Relaxed structures from a DFT study of the reaction Si-O + NH3 → Si-NH2 + H-O of one molecule with one Si-O bond in amorphous MgSiO3

They can include metastable forms, forms that only their symmetry keeps from distorting, and reference structures, such as a clean host or a free molecule. Many lattices were held, and may come from another functional. Learned potentials proposed many of the starting structures, and made any amorphous part.

A cell of the film after the reaction (3 H, 22 Mg, 1 N, 66 O and 22 Si atoms), relaxed in r2SCAN+rVV10:
114
Lattice="10.9945 -0.0301 -0.0708 -0.03 10.5955 -0.1813 -0.0711 -0.1812 11.2351" pbc="T T T"
O 3.862 3.596 0.142
Si 1.088 4.717 0.133
O 4.002 0.309 0.151
Mg 2.246 1.695 0.176
Si 9.324 3.707 0.259
Mg 6.022 1.227 0.385
O 8.005 4.613 0.474
O 10.61 4.571 0.706
O 6.076 6.081 0.689
Si 3.432 9.568 0.743
O 8.541 7.122 1.071
O 10.42 9.443 1.104
O 9.219 2.374 1.197
O 2.065 5.338 1.299
Si 7.551 5.947 1.37
O 4.701 8.774 1.486
O 6.809 0.064 1.748
Si 3.993 3.327 1.722
Mg 4.659 6.586 1.899
O 2.463 10.161 1.908
O 5.12 2.168 2.037
O 2.601 2.504 2.053
Mg 8.746 8.697 2.084
Si 5.907 9.562 2.356
O 4.41 4.653 2.495
Mg 0.63 10.159 2.548
Si 9.722 2.392 2.758
Si 1.877 5.88 2.821
O 0.581 6.877 2.809
Mg 3.562 0.962 3.046
O 10.964 1.356 2.974
O 7.494 5.417 2.983
O 6.837 8.425 2.951
O 3.119 6.907 3.249
O 10.203 3.831 3.253
Mg 6.418 1.516 3.351
O 8.994 10.024 3.536
O 5.171 10.505 3.509
H 9.752 0.068 3.692
N 8.35 2.009 3.739
Mg 1.22 2.872 3.729
Mg 5.836 4.582 3.762
O 9.215 7.338 3.831
H 8.418 0.996 3.943
O 1.823 4.708 3.878
Si 10.815 7.423 4.042
Mg 9.23 5.247 4.07
O 5.367 6.394 4.292
Mg 7.183 7.125 4.345
O 0.367 9.023 4.288
O 2.573 1.599 4.57
H 8.447 2.456 4.662
O 5.818 2.846 4.705
Si 3.92 6.965 4.77
O 0.041 6.407 5.346
O 4.036 8.472 5.27
Mg 8.392 9.615 5.321
Mg 5.422 9.938 5.426
O 0.467 3.233 5.661
Mg 1.448 4.999 5.784
O 6.894 8.466 5.835
O 7.261 0.491 5.892
O 10.676 0.575 5.933
O 3.208 6.032 5.887
Si 0.145 9.615 5.893
O 8.112 5.9 5.997
Si 3.095 1.606 6.081
Si 5.464 3.061 6.252
O 9.819 8.786 6.319
O 4.081 0.433 6.442
O 3.841 3.064 6.449
O 5.8 4.637 6.528
Si 0.289 1.995 6.642
O 8.628 2.78 6.65
Mg 9.776 6.892 6.736
O 1.431 9.305 6.663
Mg 3.265 9.241 6.936
Si 7.653 1.574 7.031
O 1.846 1.595 7.115
Si 7.034 5.504 7.18
O 6.17 2.192 7.411
Si 6.441 8.337 7.408
Mg 3.932 5.176 7.512
O 6.096 6.771 7.657
O 5.195 9.284 7.671
O 1.991 4.67 7.919
O 10.593 5.647 7.96
O 10.862 2.376 8.089
Mg 9.414 3.893 8.171
O 8.301 0.776 8.34
O 7.705 8.752 8.367
O 7.708 4.907 8.495
O 1.957 7.202 8.537
Mg 1.879 2.807 8.733
Si 1.084 5.815 8.671
O 2.817 9.636 8.865
O 4.749 4.493 9.162
Si 7.784 10.16 9.191
Mg 4.515 0.039 9.282
O 3.636 1.951 9.292
Mg 10.089 1.39 9.595
Si 1.936 8.505 9.552
O 0.346 8.718 9.889
Si 4.568 3.1 9.972
O 9.262 3.074 9.975
O 6.43 -0.074 10.061
O 9.143 10.169 10.119
Mg 6.595 4.663 10.184
O 0.996 5.69 10.259
O 6.043 2.672 10.462
O 1.358 3.148 10.617
Si 10.598 9.734 10.831
O 0.465 0.566 10.914
O 2.656 8.265 11.038

A cell of the film after the gas was taken out (22 Mg, 66 O and 22 Si atoms), relaxed in r2SCAN+rVV10:
110
Lattice="10.9945 -0.0301 -0.0708 -0.03 10.5955 -0.1813 -0.0711 -0.1812 11.2351" pbc="T T T"
Mg 2.482 1.555 -0.002
O 2.808 8.325 -0.024
Si 1.198 4.56 0.188
O 4.218 0.083 0.332
O 4.279 3.86 0.251
Mg 6.229 1.112 0.493
Si 9.56 3.29 0.638
Si 3.553 9.4 0.937
O 8.4 4.378 0.995
O 10.485 9.556 1.116
O 0.012 3.911 1.151
O 9.232 1.841 1.282
O 2.035 5.482 1.262
O 8.686 6.999 1.358
O 6.915 10.242 1.364
O 6.345 5.649 1.64
O 4.78 8.565 1.716
O 2.871 2.359 1.83
Si 4.247 3.283 1.754
Si 7.938 5.734 1.904
Mg 8.728 8.819 2.033
O 5.449 2.193 2.095
O 2.596 10.058 2.067
Mg 4.706 6.462 2.159
Si 6.034 9.458 2.435
Mg 0.737 10.151 2.634
O 4.249 4.493 2.78
Si 1.761 5.985 2.8
Si 9.547 1.396 2.883
O 0.55 7.087 2.86
Mg 3.788 0.93 3.003
O 0.167 1.432 3.061
O 6.972 8.47 3.234
O 8.94 -0.033 3.343
Mg 1.485 2.847 3.253
O 3.079 6.863 3.306
Mg 6.039 4.617 3.547
O 8.013 5.295 3.531
O 5.413 -0.039 3.687
O 8.677 2.496 3.684
O 1.451 4.733 3.743
Mg 6.896 1.504 3.829
O 9.236 7.885 3.978
Si 10.809 7.628 4.131
O 5.404 6.392 4.282
O 2.698 1.779 4.399
O 0.439 9.23 4.394
Mg 7.374 7.017 4.537
O 6.167 3.085 4.79
Si 3.939 6.931 4.791
Mg 9.003 3.947 4.928
Mg 8.422 9.581 4.88
O 4.025 8.427 5.359
Mg 5.418 9.904 5.45
O 0.121 6.717 5.471
O 7.401 0.605 5.684
O -0.004 3.552 5.671
Mg 1.288 5.138 5.715
O 3.153 5.97 5.82
O 10.732 0.84 5.912
Si 3.141 1.754 5.929
O 6.954 8.513 5.881
Si 0.132 9.869 5.966
O 3.981 0.474 6.31
O 3.975 3.142 6.307
Si 5.599 3.212 6.281
O 8.137 5.985 6.308
O 9.762 9.095 6.328
Si 0.246 2.274 6.628
O 8.572 2.958 6.662
O 5.815 4.741 6.795
Mg 9.751 7.163 6.773
Si 7.712 1.609 6.932
O 1.875 2.037 6.931
O 1.375 9.627 6.86
Mg 3.232 9.358 6.967
O 6.209 2.155 7.342
Mg 3.803 5.157 7.434
Si 6.525 8.429 7.444
Si 7.042 5.611 7.458
O 5.305 9.449 7.63
O 1.806 4.731 7.831
O 6.137 6.906 7.886
O 10.471 5.831 7.993
O 10.844 2.542 8.106
O 8.374 0.842 8.243
Mg 9.479 4.034 8.226
O 7.823 8.799 8.379
Mg 2.324 3.001 8.708
O 7.726 4.884 8.715
Si 0.935 5.775 8.748
O 1.969 7.042 8.817
O 4.228 4.1 8.954
O 2.989 9.438 8.978
Si 7.922 10.23 9.136
Mg 4.669 -0.138 9.476
Mg 10.227 1.433 9.54
O 3.751 1.703 9.661
Si 2.042 8.399 9.723
O 0.469 8.725 10.01
O 9.305 10.254 10.026
O 6.596 -0.033 10.06
Si 4.665 3.033 10.053
O 9.281 3.024 10.255
O 0.574 5.385 10.287
O 6.186 2.606 10.4
Mg 7.439 4.036 10.411
O 1.729 3.155 10.589
Si 10.707 9.816 10.844
O 0.592 0.629 10.881

A cell of the film after the gas was taken out (22 Mg, 66 O and 22 Si atoms), relaxed in r2SCAN+rVV10:
110
Lattice="10.9945 -0.0301 -0.0708 -0.03 10.5955 -0.1813 -0.0711 -0.1812 11.2351" pbc="T T T"
O 2.672 8.387 -0.055
Mg 2.412 1.602 0.056
O 4.067 3.739 0.104
O 3.986 0.189 0.178
Si 1.01 4.551 0.176
Mg 6.436 1.308 0.425
Si 9.306 3.458 0.47
O 8.172 4.603 0.601
O 6.175 6.039 0.738
Si 3.415 9.511 0.854
O 10.737 4.031 1.038
O 8.572 7.214 1.095
O 10.425 9.595 1.112
O 1.941 5.429 1.209
O 6.854 10.286 1.237
O 8.925 2.07 1.279
Si 7.668 5.978 1.446
Si 4.218 3.301 1.639
O 4.66 8.696 1.61
O 2.81 2.455 1.885
Mg 8.601 8.959 1.896
O 5.379 2.187 1.983
Mg 4.727 6.53 1.974
O 2.514 10.184 2.026
Si 5.946 9.533 2.304
O 4.421 4.602 2.531
Mg 0.656 10.263 2.585
Si 1.712 5.987 2.728
O 0.507 7.095 2.749
Si 9.414 1.601 2.83
Mg 3.783 1.018 2.987
O 0.035 1.541 2.956
O 7.541 5.511 3.027
O 6.849 8.484 3.065
O 3.053 6.827 3.232
O 8.729 0.182 3.282
Mg 1.424 2.869 3.291
O 5.397 0.002 3.629
Mg 5.945 4.567 3.689
O 1.432 4.756 3.712
O 8.652 2.694 3.759
O 9.157 7.947 3.814
Mg 6.953 1.442 3.869
Si 10.724 7.642 3.986
O 5.348 6.388 4.256
Mg 7.299 7.056 4.313
O 0.351 9.247 4.297
O 2.676 1.827 4.412
Si 3.876 6.898 4.739
O 5.992 2.913 4.752
Mg 8.407 9.608 4.829
Mg 9.115 3.953 5.151
O 0.022 6.689 5.307
O 3.938 8.403 5.284
Mg 5.341 9.845 5.342
O 7.44 0.608 5.698
O 0.051 3.502 5.658
Mg 1.259 5.162 5.67
O 3.131 5.925 5.81
O 6.931 8.526 5.762
O 10.66 0.788 5.876
Si 3.116 1.725 5.94
Si 0.084 9.814 5.9
O 8.168 5.839 6.094
O 3.968 0.437 6.252
Si 5.563 3.104 6.283
O 9.724 9.018 6.257
O 3.941 3.092 6.433
Si 0.215 2.201 6.604
O 5.857 4.664 6.613
Mg 9.747 7.082 6.685
O 8.612 2.919 6.752
O 1.339 9.551 6.765
O 1.823 1.909 6.905
Mg 3.199 9.314 6.917
Si 7.732 1.575 6.967
Si 7.054 5.56 7.288
Si 6.488 8.417 7.329
O 6.224 2.109 7.364
Mg 3.842 5.073 7.457
O 6.133 6.862 7.64
O 5.249 9.402 7.558
O 10.55 5.713 7.828
O 1.919 4.634 7.959
O 10.883 2.473 8.103
O 8.403 0.775 8.242
O 7.746 8.773 8.323
Mg 9.412 3.988 8.42
O 7.703 4.983 8.633
Mg 1.941 2.797 8.729
Si 0.953 5.72 8.721
O 1.921 7.034 8.778
O 2.914 9.438 8.905
O 4.765 4.42 9.056
Si 7.856 10.184 9.119
Mg 4.587 -0.081 9.411
O 3.684 1.871 9.371
Mg 10.161 1.362 9.525
Si 1.959 8.409 9.664
Si 4.668 3.069 9.931
O 0.369 8.692 9.942
O 6.524 0.009 9.989
O 9.319 2.964 10.139
O 9.208 10.195 10.057
O 0.472 5.38 10.233
Mg 6.632 4.698 10.319
O 6.167 2.692 10.409
O 1.518 3.099 10.624
O 0.548 0.574 10.838
Si 10.645 9.774 10.818
